Relaxed surfaces of Ga8BiAs7 (F-43m)

Miller indices refer to the conventional cell with roughly a = 11.7 Å. A slab's termination, or an adsorbate's site, needn't be the most stable one. Unless it was free, the lattice is the bulk crystal's, which may come from another functional.

A (110) slab (14 As, 2 Bi and 16 Ga atoms), relaxed in RPBE with the first 16 atoms held:
32
Lattice="8.342 0 0 0 11.7974 0 0 0 20.8197" pbc="T T F"
Ga 4.171 4.351 9.212
As 2.088 2.949 9.313
As 6.254 2.949 9.313
Ga 0 4.429 9.308
As 2.083 8.848 9.318
As 6.259 8.848 9.318
Ga 4.171 10.328 9.323
Ga 0 10.25 9.419
As 4.171 0 11.401
Ga 2.093 1.469 11.401
Ga 6.249 1.469 11.401
As 0 5.902 11.401
Bi 4.171 5.899 11.401
Ga 1.982 7.446 11.401
Ga 6.36 7.446 11.401
As 0 11.795 11.401
Bi 0 11.447 6.783
As 0 5.699 7.113
As 4.171 5.715 7.052
As 4.171 11.605 7.138
Ga 2.127 1.057 7.712
Ga 6.215 1.057 7.712
Ga 2.089 6.9 7.77
Ga 6.253 6.9 7.77
Ga 0 3.949 12.981
Ga 0 9.921 13.014
Ga 4.171 9.871 12.964
Ga 4.171 3.785 13.119
As 2.065 8.685 13.623
As 6.277 8.685 13.623
As 2.026 2.634 13.657
As 6.316 2.634 13.657

A (110) slab (14 As, 2 Bi and 16 Ga atoms), relaxed in RPBE with the first 16 atoms held:
32
Lattice="8.342 0 0 0 11.7974 0 0 0 20.8197" pbc="T T F"
Bi 0 11.447 5.533
As 4.171 5.715 5.802
As 0 5.699 5.863
As 4.171 11.605 5.888
Ga 2.127 1.057 6.462
Ga 6.215 1.057 6.462
Ga 2.089 6.9 6.52
Ga 6.253 6.9 6.52
Ga 4.171 4.351 7.962
As 2.088 2.949 8.063
As 6.254 2.949 8.063
Ga 0 4.429 8.058
As 2.083 8.848 8.068
As 6.259 8.848 8.068
Ga 4.171 10.328 8.073
Ga 0 10.25 8.169
As 0 0.048 10.107
As 4.171 0.022 10.125
Ga 2.094 1.498 10.182
Ga 6.248 1.498 10.182
As 0 5.912 10.167
Ga 1.972 7.501 10.249
Ga 6.37 7.501 10.249
Bi 4.171 5.875 10.271
Ga 4.171 9.935 11.733
Ga 0 3.965 11.753
Ga 0 10.02 11.772
Ga 4.171 3.745 11.942
As 2.053 8.783 12.431
As 6.289 8.783 12.431
As 2.008 2.618 12.45
As 6.334 2.618 12.45

A (110) slab with N added as an adsorbate (14 As, 2 Bi, 16 Ga and 1 N atoms, net moment 1 μB), relaxed in RPBE with the first 16 atoms held:
33
Lattice="8.342 0 0 0 11.7974 0 0 0 20.8197" pbc="T T F"
As 2.026 2.634 5.912
As 6.316 2.634 5.912
As 2.065 8.685 5.947
As 6.277 8.685 5.947
Ga 4.171 3.785 6.451
Ga 0 3.949 6.588
Ga 0 9.921 6.556
Ga 4.171 9.871 6.605
As 4.171 0 8.169
Ga 2.093 1.469 8.169
Ga 6.249 1.469 8.169
As 0 5.902 8.169
Bi 4.171 5.899 8.169
Ga 1.982 7.446 8.169
Ga 6.36 7.446 8.169
As 0 11.795 8.169
As 6.29 2.939 10.245
As 6.269 8.877 10.238
As 2.097 2.881 10.293
Ga 0.04 4.423 10.314
As 2.032 8.935 10.282
Ga 4.169 10.326 10.278
Ga 8.3 10.432 10.338
Ga 4.169 4.331 10.475
Ga 6.288 0.877 11.601
N 7.95 11.75 11.697
Ga 6.241 6.938 11.782
Ga 2.083 6.957 11.791
Ga 2.377 1.297 12.223
As 8.338 5.745 12.462
As 4.308 11.546 12.478
As 4.161 5.774 12.56
Bi 0.27 0.399 13.745

A (110) slab with N added as an adsorbate (14 As, 2 Bi, 16 Ga and 1 N atoms, net moment 1 μB), relaxed in RPBE with the first 16 atoms held:
33
Lattice="8.342 0 0 0 11.7974 0 0 0 20.8197" pbc="T T F"
Bi 0 11.447 5.533
As 4.171 5.715 5.802
As 0 5.699 5.863
As 4.171 11.605 5.888
Ga 2.127 1.057 6.462
Ga 6.215 1.057 6.462
Ga 2.089 6.9 6.52
Ga 6.253 6.9 6.52
Ga 4.171 4.351 7.962
As 2.088 2.949 8.063
As 6.254 2.949 8.063
Ga 0 4.429 8.058
As 2.083 8.848 8.068
As 6.259 8.848 8.068
Ga 4.171 10.328 8.073
Ga 0 10.25 8.169
As 8.324 0.039 10.099
As 4.129 11.776 10.145
Ga 2.085 1.487 10.172
Ga 6.205 1.474 10.192
As 0.01 5.895 10.156
Ga 1.973 7.496 10.25
Ga 6.4 7.525 10.234
Bi 4.189 5.914 10.311
N 6.84 8.798 11.612
Ga 0.004 3.954 11.742
Ga 0.072 9.929 11.659
Ga 4.178 3.751 11.944
Ga 3.925 10.14 12.048
As 2.017 2.615 12.436
As 6.332 2.614 12.445
As 1.978 8.695 12.494
As 6.105 9.565 13.137

A (110) slab with N added as an adsorbate (14 As, 2 Bi, 16 Ga and 1 N atoms, net moment 1 μB), relaxed in RPBE with the first 16 atoms held:
33
Lattice="8.342 0 0 0 11.7974 0 0 0 20.8197" pbc="T T F"
Bi 0 11.447 5.533
As 4.171 5.715 5.802
As 0 5.699 5.863
As 4.171 11.605 5.888
Ga 2.127 1.057 6.462
Ga 6.215 1.057 6.462
Ga 2.089 6.9 6.52
Ga 6.253 6.9 6.52
Ga 4.171 4.351 7.962
As 2.088 2.949 8.063
As 6.254 2.949 8.063
Ga 0 4.429 8.058
As 2.083 8.848 8.068
As 6.259 8.848 8.068
Ga 4.171 10.328 8.073
Ga 0 10.25 8.169
As 4.143 0.006 10.113
As 8.298 0.007 10.132
Ga 2.052 1.473 10.188
Ga 6.229 1.481 10.17
As 0.043 5.952 10.203
Ga 2.058 7.525 10.232
Bi 4.211 5.852 10.28
Ga 6.389 7.504 10.255
N 2.547 8.802 11.612
Ga 4.193 9.845 11.626
Ga 0.007 3.971 11.748
Ga 4.174 3.718 11.944
Ga 8.077 10.25 12.095
As 2.006 2.61 12.448
As 6.342 2.606 12.436
As 6.192 8.711 12.48
As 1.919 9.629 13.158

A (110) slab with N added as an adsorbate (14 As, 2 Bi, 16 Ga and 1 N atoms, net moment 1 μB), relaxed in RPBE with the first 16 atoms held:
33
Lattice="8.342 0 0 0 11.7974 0 0 0 20.8197" pbc="T T F"
As 2.026 2.634 5.912
As 6.316 2.634 5.912
As 2.065 8.685 5.947
As 6.277 8.685 5.947
Ga 4.171 3.785 6.451
Ga 0 3.949 6.588
Ga 0 9.921 6.556
Ga 4.171 9.871 6.605
As 4.171 0 8.169
Ga 2.093 1.469 8.169
Ga 6.249 1.469 8.169
As 0 5.902 8.169
Bi 4.171 5.899 8.169
Ga 1.982 7.446 8.169
Ga 6.36 7.446 8.169
As 0 11.795 8.169
As 2.011 2.911 10.248
As 2.113 8.846 10.241
As 6.33 8.884 10.241
As 6.213 2.967 10.29
Ga 8.3 4.453 10.319
Ga 4.208 10.335 10.291
Ga 0.051 10.362 10.335
Ga 4.072 4.35 10.441
N 3.598 5.634 11.808
Ga 2.058 6.856 11.759
Ga 2.121 1.073 11.897
Ga 6.191 1.089 11.9
Ga 6.499 7.188 12.082
As 0.052 5.676 12.541
As 4.162 11.609 12.462
Bi 8.33 11.537 12.937
As 4.309 6.625 13.212

A (110) slab (14 As, 2 Bi and 16 Ga atoms), relaxed in RPBE with the first 16 atoms held:
32
Lattice="8.342 0 0 0 11.7974 0 0 0 20.8197" pbc="T T F"
As 2.026 2.634 5.912
As 6.316 2.634 5.912
As 2.065 8.685 5.947
As 6.277 8.685 5.947
Ga 4.171 3.785 6.451
Ga 0 3.949 6.588
Ga 0 9.921 6.556
Ga 4.171 9.871 6.605
As 4.171 0 8.169
Ga 2.093 1.469 8.169
Ga 6.249 1.469 8.169
As 0 5.902 8.169
Bi 4.171 5.899 8.169
Ga 1.982 7.446 8.169
Ga 6.36 7.446 8.169
As 0 11.795 8.169
As 2.073 8.896 10.238
As 6.277 8.895 10.239
As 2.076 2.937 10.253
As 6.272 2.936 10.254
Ga 0.002 4.441 10.307
Ga 4.176 10.351 10.279
Ga 0.004 10.38 10.352
Ga 4.174 4.346 10.473
Ga 2.098 6.951 11.784
Ga 6.255 6.951 11.787
Ga 2.14 1.094 11.901
Ga 6.212 1.09 11.9
As 0.005 5.75 12.462
As 4.174 11.619 12.456
As 4.176 5.777 12.562
Bi 0.006 11.556 12.952

A (110) slab with O added as an adsorbate (14 As, 2 Bi, 16 Ga and 1 O atoms), relaxed in r2SCAN with the first 16 atoms held:
33
Lattice="8.1368 0 0 0 11.5072 0 0 0 20.6639" pbc="T T F"
As 1.976 2.573 5.91
As 6.161 2.573 5.91
As 2.015 8.477 5.943
As 6.122 8.477 5.943
Ga 4.068 3.694 6.436
Ga 0 9.687 6.532
Ga 0 3.857 6.569
Ga 4.068 9.634 6.584
As 0 -0.001 8.116
As 4.068 0 8.116
Ga 2.041 1.434 8.116
Ga 6.096 1.434 8.116
As 0 5.755 8.116
Bi 4.068 5.754 8.116
Ga 1.933 7.264 8.116
Ga 6.204 7.264 8.116
As 6.035 8.638 10.15
Ga 8.028 10.054 10.128
As 2.056 2.827 10.17
As 6.176 2.83 10.152
Ga 0.035 4.311 10.2
As 1.98 8.724 10.194
Ga 4.041 10.158 10.219
Ga 4.112 4.202 10.363
O 7.631 11.263 11.483
Ga 6.084 6.747 11.664
Ga 2.021 6.785 11.659
Ga 6.241 1.091 11.858
Ga 2.273 1.277 12.049
As 8.133 5.589 12.309
As 4.048 5.617 12.4
As 4.204 11.337 12.366
Bi 0.141 0.384 13.515

A (110) slab with O added as an adsorbate (14 As, 2 Bi, 16 Ga and 1 O atoms), relaxed in r2SCAN with the first 16 atoms held:
33
Lattice="8.1368 0 0 0 11.5072 0 0 0 20.6639" pbc="T T F"
As 1.976 2.573 5.91
As 6.161 2.573 5.91
As 2.015 8.477 5.943
As 6.122 8.477 5.943
Ga 4.068 3.694 6.436
Ga 0 9.687 6.532
Ga 0 3.857 6.569
Ga 4.068 9.634 6.584
As 0 -0.001 8.116
As 4.068 0 8.116
Ga 2.041 1.434 8.116
Ga 6.096 1.434 8.116
As 0 5.755 8.116
Bi 4.068 5.754 8.116
Ga 1.933 7.264 8.116
Ga 6.204 7.264 8.116
As 2.025 2.895 10.103
As 1.998 8.676 10.126
As 6.128 8.695 10.149
Ga 4.049 10.064 10.144
As 6.106 2.827 10.19
Ga 8.124 4.329 10.224
Ga 0.01 10.18 10.273
Ga 4.084 4.247 10.36
Ga 2.03 6.785 11.647
Ga 6.087 6.789 11.649
Ga 5.93 0.982 11.763
Ga 2.258 1.318 11.882
As 8.126 5.618 12.319
As 3.957 11.228 12.307
As 4.06 5.641 12.402
Bi 7.912 11.131 12.929
O 0.975 1.337 13.116

A (110) slab with O added as an adsorbate (14 As, 2 Bi, 16 Ga and 1 O atoms), relaxed in r2SCAN with the first 16 atoms held:
33
Lattice="8.1368 0 0 0 11.5072 0 0 0 20.6639" pbc="T T F"
As 1.976 2.573 5.91
As 6.161 2.573 5.91
As 2.015 8.477 5.943
As 6.122 8.477 5.943
Ga 4.068 3.694 6.436
Ga 0 9.687 6.532
Ga 0 3.857 6.569
Ga 4.068 9.634 6.584
As 0 -0.001 8.116
As 4.068 0 8.116
Ga 2.041 1.434 8.116
Ga 6.096 1.434 8.116
As 0 5.755 8.116
Bi 4.068 5.754 8.116
Ga 1.933 7.264 8.116
Ga 6.204 7.264 8.116
As 2.097 2.864 10.14
As 6.165 2.86 10.148
As 1.971 8.765 10.055
Ga 0.072 4.292 10.165
As 6.121 8.612 10.185
Ga 4.083 10.085 10.202
Ga 8.077 10.153 10.225
Ga 4.147 4.278 10.41
Ga 2.111 1.062 11.746
Ga 6.316 6.657 11.655
Ga 1.805 7.06 11.7
Ga 6.089 1.061 11.755
As 0.167 5.485 12.329
As 4.098 11.335 12.314
As 4.419 5.484 12.596
O 3.371 6.942 12.573
Bi 0.031 11.258 12.786

A (110) slab (14 As, 2 Bi and 16 Ga atoms), relaxed in r2SCAN with the first 16 atoms held:
32
Lattice="8.1368 0 0 0 11.5072 0 0 0 20.6639" pbc="T T F"
Bi 0 11.156 5.529
As 4.068 5.576 5.802
As 0 5.562 5.862
As 4.068 11.322 5.89
Ga 2.071 1.033 6.446
Ga 6.066 1.033 6.446
Ga 2.038 6.736 6.497
Ga 6.099 6.736 6.497
Ga 4.068 4.244 7.913
As 2.035 2.877 8.014
As 6.102 2.877 8.014
Ga 0 4.32 8.007
As 2.034 8.63 8.015
As 6.103 8.63 8.015
Ga 4.068 10.074 8.021
Ga 0 9.997 8.116
As 4.068 0.023 10.025
As -0.001 0.051 10.003
Ga 2.043 1.456 10.076
Ga 6.093 1.456 10.076
As 8.135 5.766 10.07
Ga 1.925 7.312 10.145
Ga 6.207 7.311 10.145
Bi 4.066 5.725 10.176
Ga 0.002 3.869 11.617
Ga 4.069 9.692 11.596
Ga 0.001 9.784 11.636
Ga 4.069 3.645 11.805
As 1.958 2.55 12.292
As 6.18 2.55 12.291
As 2.004 8.572 12.272
As 6.135 8.573 12.272

A (110) slab with S added as an adsorbate (14 As, 2 Bi, 16 Ga and 1 S atoms), relaxed in r2SCAN with the first 16 atoms held:
33
Lattice="8.1368 0 0 0 11.5072 0 0 0 20.6639" pbc="T T F"
As 1.976 2.573 5.91
As 6.161 2.573 5.91
As 2.015 8.477 5.943
As 6.122 8.477 5.943
Ga 4.068 3.694 6.436
Ga 0 9.687 6.532
Ga 0 3.857 6.569
Ga 4.068 9.634 6.584
As 0 -0.001 8.116
As 4.068 0 8.116
Ga 2.041 1.434 8.116
Ga 6.096 1.434 8.116
As 0 5.755 8.116
Bi 4.068 5.754 8.116
Ga 1.933 7.264 8.116
Ga 6.204 7.264 8.116
As 6.129 2.875 10.103
As 6.114 8.666 10.127
As 2.034 2.801 10.207
Ga 0.014 4.318 10.226
As 1.998 8.713 10.161
Ga 4.086 10.082 10.16
Ga 8.084 10.172 10.231
Ga 4.06 4.225 10.362
Ga 2.045 6.792 11.646
Ga 6.102 6.772 11.646
Ga 2.283 0.926 11.751
Ga 5.99 1.36 11.954
As 0.01 5.616 12.318
As 4.288 11.245 12.324
As 4.071 5.635 12.396
Bi 0.329 10.988 12.895
S 7.388 1.71 13.604

A (110) slab with S added as an adsorbate (14 As, 2 Bi, 16 Ga and 1 S atoms), relaxed in r2SCAN with the first 16 atoms held:
33
Lattice="8.1368 0 0 0 11.5072 0 0 0 20.6639" pbc="T T F"
Bi 0 11.156 5.529
As 4.068 5.576 5.802
As 0 5.562 5.862
As 4.068 11.322 5.89
Ga 2.071 1.033 6.446
Ga 6.066 1.033 6.446
Ga 2.038 6.736 6.497
Ga 6.099 6.736 6.497
Ga 4.068 4.244 7.913
As 2.035 2.877 8.014
As 6.102 2.877 8.014
Ga 0 4.32 8.007
As 2.034 8.63 8.015
As 6.103 8.63 8.015
Ga 4.068 10.074 8.021
Ga 0 9.997 8.116
As 4.043 0.039 10.031
As 8.091 0.048 9.994
As 0.052 5.82 9.994
Ga 1.983 1.439 10.051
Ga 6.064 1.509 10.1
Ga 2.013 7.308 10.13
Bi 4.115 5.639 10.229
Ga 6.234 7.31 10.162
Ga 4.054 9.698 11.591
Ga 8.127 9.776 11.623
Ga 3.752 3.486 11.782
Ga 0.119 4.213 11.786
As 1.66 2.462 12.291
As 1.996 8.566 12.261
As 6.121 8.577 12.276
As 5.71 2.24 12.475
S 6.512 4.275 13.15

A (110) slab with S added as an adsorbate (14 As, 2 Bi, 16 Ga and 1 S atoms), relaxed in r2SCAN with the first 16 atoms held:
33
Lattice="8.1368 0 0 0 11.5072 0 0 0 20.6639" pbc="T T F"
As 1.976 2.573 5.91
As 6.161 2.573 5.91
As 2.015 8.477 5.943
As 6.122 8.477 5.943
Ga 4.068 3.694 6.436
Ga 0 9.687 6.532
Ga 0 3.857 6.569
Ga 4.068 9.634 6.584
As 0 -0.001 8.116
As 4.068 0 8.116
Ga 2.041 1.434 8.116
Ga 6.096 1.434 8.116
As 0 5.755 8.116
Bi 4.068 5.754 8.116
Ga 1.933 7.264 8.116
Ga 6.204 7.264 8.116
As 6.132 2.852 10.146
As 6.112 8.705 10.084
As 2.025 2.883 10.167
Ga 8.12 4.371 10.202
As 2.022 8.609 10.178
Ga 4.038 10.09 10.169
Ga 0.01 10.113 10.266
Ga 4.107 4.225 10.353
Ga 2.308 6.648 11.623
Ga 2.074 1.07 11.765
Ga 6.071 1.053 11.762
Ga 5.997 7.101 11.869
As 4.069 11.33 12.291
As 4.29 5.544 12.448
As 0.498 5.27 12.471
Bi 0.008 11.245 12.81
S 7.719 7.215 13.263

A (110) slab with S added as an adsorbate (14 As, 2 Bi, 16 Ga and 1 S atoms), relaxed in r2SCAN with the first 16 atoms held:
33
Lattice="8.1368 0 0 0 11.5072 0 0 0 20.6639" pbc="T T F"
As 1.976 2.573 5.91
As 6.161 2.573 5.91
As 2.015 8.477 5.943
As 6.122 8.477 5.943
Ga 4.068 3.694 6.436
Ga 0 9.687 6.532
Ga 0 3.857 6.569
Ga 4.068 9.634 6.584
As 0 -0.001 8.116
As 4.068 0 8.116
Ga 2.041 1.434 8.116
Ga 6.096 1.434 8.116
As 0 5.755 8.116
Bi 4.068 5.754 8.116
Ga 1.933 7.264 8.116
Ga 6.204 7.264 8.116
As 2.057 2.882 10.127
As 1.986 8.672 10.129
Ga 4.02 10.101 10.14
As 6.121 2.803 10.165
Ga 8.13 4.31 10.2
As 6.114 8.702 10.152
Ga 0.007 10.156 10.26
Ga 4.105 4.236 10.375
Ga 2.047 6.775 11.642
Ga 6.102 6.791 11.646
Ga 6.198 1.049 11.861
Ga 2.139 1.396 12.028
As 0.003 5.602 12.299
As 4.078 5.642 12.407
As 4.557 10.829 12.425
Bi 0.213 11.255 12.822
S 4.056 1.48 13.231

A (110) slab (14 As, 2 Bi and 16 Ga atoms), relaxed in r2SCAN with the first 16 atoms held:
32
Lattice="8.1368 0 0 0 11.5072 0 0 0 20.6639" pbc="T T F"
As 1.976 2.573 5.91
As 6.161 2.573 5.91
As 2.015 8.477 5.943
As 6.122 8.477 5.943
Ga 4.068 3.694 6.436
Ga 0 9.687 6.532
Ga 0 3.857 6.569
Ga 4.068 9.634 6.584
As 0 -0.001 8.116
As 4.068 0 8.116
Ga 2.041 1.434 8.116
Ga 6.096 1.434 8.116
As 0 5.755 8.116
Bi 4.068 5.754 8.116
Ga 1.933 7.264 8.116
Ga 6.204 7.264 8.116
As 2.02 8.681 10.139
As 6.122 8.679 10.138
As 2.025 2.864 10.155
As 6.121 2.86 10.154
Ga 0.004 4.328 10.203
Ga 0.001 10.126 10.238
Ga 4.07 10.094 10.176
Ga 4.075 4.236 10.368
Ga 2.046 6.785 11.653
Ga 6.105 6.788 11.659
Ga 2.083 1.068 11.767
Ga 6.069 1.062 11.764
As 0.008 5.611 12.308
As 4.075 11.335 12.3
As 4.076 5.642 12.406
Bi 0.006 11.252 12.793

A (110) slab with H added as an adsorbate (14 As, 2 Bi, 16 Ga and 1 H atoms), relaxed in RPBE with the first 16 atoms held:
33
Lattice="8.342 0 0 0 11.7974 0 0 0 20.8197" pbc="T T F"
Bi 0 11.447 5.533
As 4.171 5.715 5.802
As 0 5.699 5.863
As 4.171 11.605 5.888
Ga 2.127 1.057 6.462
Ga 6.215 1.057 6.462
Ga 2.089 6.9 6.52
Ga 6.253 6.9 6.52
Ga 4.171 4.351 7.962
As 2.088 2.949 8.063
As 6.254 2.949 8.063
Ga 0 4.429 8.058
As 2.083 8.848 8.068
As 6.259 8.848 8.068
Ga 4.171 10.328 8.073
Ga 0 10.25 8.169
As 4.17 0.033 10.094
As 8.341 0.055 10.093
Ga 2.091 1.525 10.213
Ga 6.249 1.525 10.213
As 0 5.766 10.218
Ga 1.905 7.54 10.238
Ga 6.437 7.54 10.238
Bi 4.171 5.773 10.356
Ga 4.171 9.954 11.693
Ga 0 10.031 11.756
Ga 4.168 3.598 12.066
Ga 8.34 4.206 12.312
As 2.061 8.771 12.418
As 6.281 8.77 12.419
As 1.969 2.564 12.467
As 6.367 2.564 12.468
H 0.001 5.18 13.557

A (110) slab with H added as an adsorbate (14 As, 2 Bi, 16 Ga and 1 H atoms), relaxed in RPBE with the first 16 atoms held:
33
Lattice="8.342 0 0 0 11.7974 0 0 0 20.8197" pbc="T T F"
As 2.026 2.634 5.912
As 6.316 2.634 5.912
As 2.065 8.685 5.947
As 6.277 8.685 5.947
Ga 4.171 3.785 6.451
Ga 0 3.949 6.588
Ga 0 9.921 6.556
Ga 4.171 9.871 6.605
As 4.171 0 8.169
Ga 2.093 1.469 8.169
Ga 6.249 1.469 8.169
As 0 5.902 8.169
Bi 4.171 5.899 8.169
Ga 1.982 7.446 8.169
Ga 6.36 7.446 8.169
As 0 11.795 8.169
As 6.26 2.95 10.247
As 2.071 8.895 10.239
As 6.262 8.888 10.227
As 2.069 2.857 10.282
Ga 0.047 4.435 10.311
Ga 4.17 10.393 10.308
Ga 8.329 10.386 10.314
Ga 4.119 4.346 10.47
Ga 2.09 6.949 11.792
Ga 6.245 6.942 11.774
Ga 6.216 1.105 11.88
Ga 2.277 1.548 12.398
As 8.338 5.749 12.462
As 4.159 11.584 12.515
As 4.168 5.774 12.563
Bi 0.074 11.484 12.856
H 2.369 2.536 13.63

A (110) slab with H added as an adsorbate (14 As, 2 Bi, 16 Ga and 1 H atoms), relaxed in RPBE with the first 16 atoms held:
33
Lattice="8.342 0 0 0 11.7974 0 0 0 20.8197" pbc="T T F"
As 2.026 2.634 5.912
As 6.316 2.634 5.912
As 2.065 8.685 5.947
As 6.277 8.685 5.947
Ga 4.171 3.785 6.451
Ga 0 3.949 6.588
Ga 0 9.921 6.556
Ga 4.171 9.871 6.605
As 4.171 0 8.169
Ga 2.093 1.469 8.169
Ga 6.249 1.469 8.169
As 0 5.902 8.169
Bi 4.171 5.899 8.169
Ga 1.982 7.446 8.169
Ga 6.36 7.446 8.169
As 0 11.795 8.169
As 2.06 2.997 10.234
As 6.276 2.993 10.236
Ga 4.17 10.241 10.177
Ga 8.338 4.5 10.31
As 2.046 8.881 10.265
As 6.293 8.881 10.265
Ga 8.341 10.384 10.334
Ga 4.169 4.393 10.528
Ga 2.082 6.965 11.855
Ga 6.248 6.962 11.85
Ga 1.936 1.297 11.988
Ga 6.4 1.296 11.995
As 4.167 0.153 12.081
As 8.336 5.757 12.51
As 4.165 5.813 12.635
Bi 8.341 11.518 13.028
H 4.166 11.083 13.344

A (110) slab with H added as an adsorbate (14 As, 2 Bi, 16 Ga and 1 H atoms), relaxed in RPBE with the first 16 atoms held:
33
Lattice="8.342 0 0 0 11.7974 0 0 0 20.8197" pbc="T T F"
Bi 0 11.447 5.533
As 4.171 5.715 5.802
As 0 5.699 5.863
As 4.171 11.605 5.888
Ga 2.127 1.057 6.462
Ga 6.215 1.057 6.462
Ga 2.089 6.9 6.52
Ga 6.253 6.9 6.52
Ga 4.171 4.351 7.962
As 2.088 2.949 8.063
As 6.254 2.949 8.063
Ga 0 4.429 8.058
As 2.083 8.848 8.068
As 6.259 8.848 8.068
Ga 4.171 10.328 8.073
Ga 0 10.25 8.169
As 0.014 0.088 10.069
Ga 2.143 1.502 10.152
Ga 6.197 1.488 10.178
As 0.04 5.889 10.173
Ga 6.384 7.417 10.17
As 4.157 11.773 10.156
Bi 4.142 5.888 10.29
Ga 1.972 7.566 10.278
Ga 0.005 3.922 11.728
Ga 0.163 10.098 11.723
Ga 4.172 3.74 11.946
As 6.273 9.104 12.083
Ga 3.969 10.31 12.241
As 2.021 2.592 12.433
As 6.326 2.604 12.444
As 1.981 8.761 12.53
H 6.489 8.187 13.289

A (110) slab with H added as an adsorbate (14 As, 2 Bi, 16 Ga and 1 H atoms), relaxed in RPBE with the first 16 atoms held:
33
Lattice="8.342 0 0 0 11.7974 0 0 0 20.8197" pbc="T T F"
Bi 0 11.447 5.533
As 4.171 5.715 5.802
As 0 5.699 5.863
As 4.171 11.605 5.888
Ga 2.127 1.057 6.462
Ga 6.215 1.057 6.462
Ga 2.089 6.9 6.52
Ga 6.253 6.9 6.52
Ga 4.171 4.351 7.962
As 2.088 2.949 8.063
As 6.254 2.949 8.063
Ga 0 4.429 8.058
As 2.083 8.848 8.068
As 6.259 8.848 8.068
Ga 4.171 10.328 8.073
Ga 0 10.25 8.169
As 0.021 0.044 10.116
As 4.155 0.028 10.146
Ga 6.249 1.436 10.104
As 0.021 5.967 10.113
Ga 2.104 1.551 10.205
Ga 2.062 7.481 10.217
Ga 6.299 7.47 10.24
Bi 4.171 5.755 10.362
Ga 0.144 4.051 11.649
Ga 4.169 9.918 11.735
Ga 8.341 9.981 11.737
As 6.284 2.975 12.134
As 2.055 8.761 12.407
As 6.284 8.765 12.417
As 1.855 2.573 12.514
Ga 3.93 4.032 12.575
H 6.689 1.956 13.206

A (110) slab (14 As, 2 Bi and 16 Ga atoms), relaxed in RPBE with the first 16 atoms held:
32
Lattice="8.342 0 0 0 11.7974 0 0 0 20.8197" pbc="T T F"
Bi 0 11.447 5.533
As 4.171 5.715 5.802
As 0 5.699 5.863
As 4.171 11.605 5.888
Ga 2.127 1.057 6.462
Ga 6.215 1.057 6.462
Ga 2.089 6.9 6.52
Ga 6.253 6.9 6.52
Ga 4.171 4.351 7.962
As 2.088 2.949 8.063
As 6.254 2.949 8.063
Ga 0 4.429 8.058
As 2.083 8.848 8.068
As 6.259 8.848 8.068
Ga 4.171 10.328 8.073
Ga 0 10.25 8.169
As 4.175 0.016 10.126
As 0.003 0.053 10.109
Ga 2.102 1.495 10.177
Ga 6.246 1.495 10.176
As 0.008 5.908 10.168
Ga 1.982 7.497 10.244
Ga 6.379 7.498 10.245
Bi 4.18 5.877 10.278
Ga 4.182 9.925 11.729
Ga 8.333 3.96 11.758
Ga 0.009 10.021 11.769
Ga 4.159 3.751 11.955
As 2.004 2.614 12.446
As 6.322 2.614 12.443
As 2.063 8.782 12.423
As 6.299 8.78 12.424
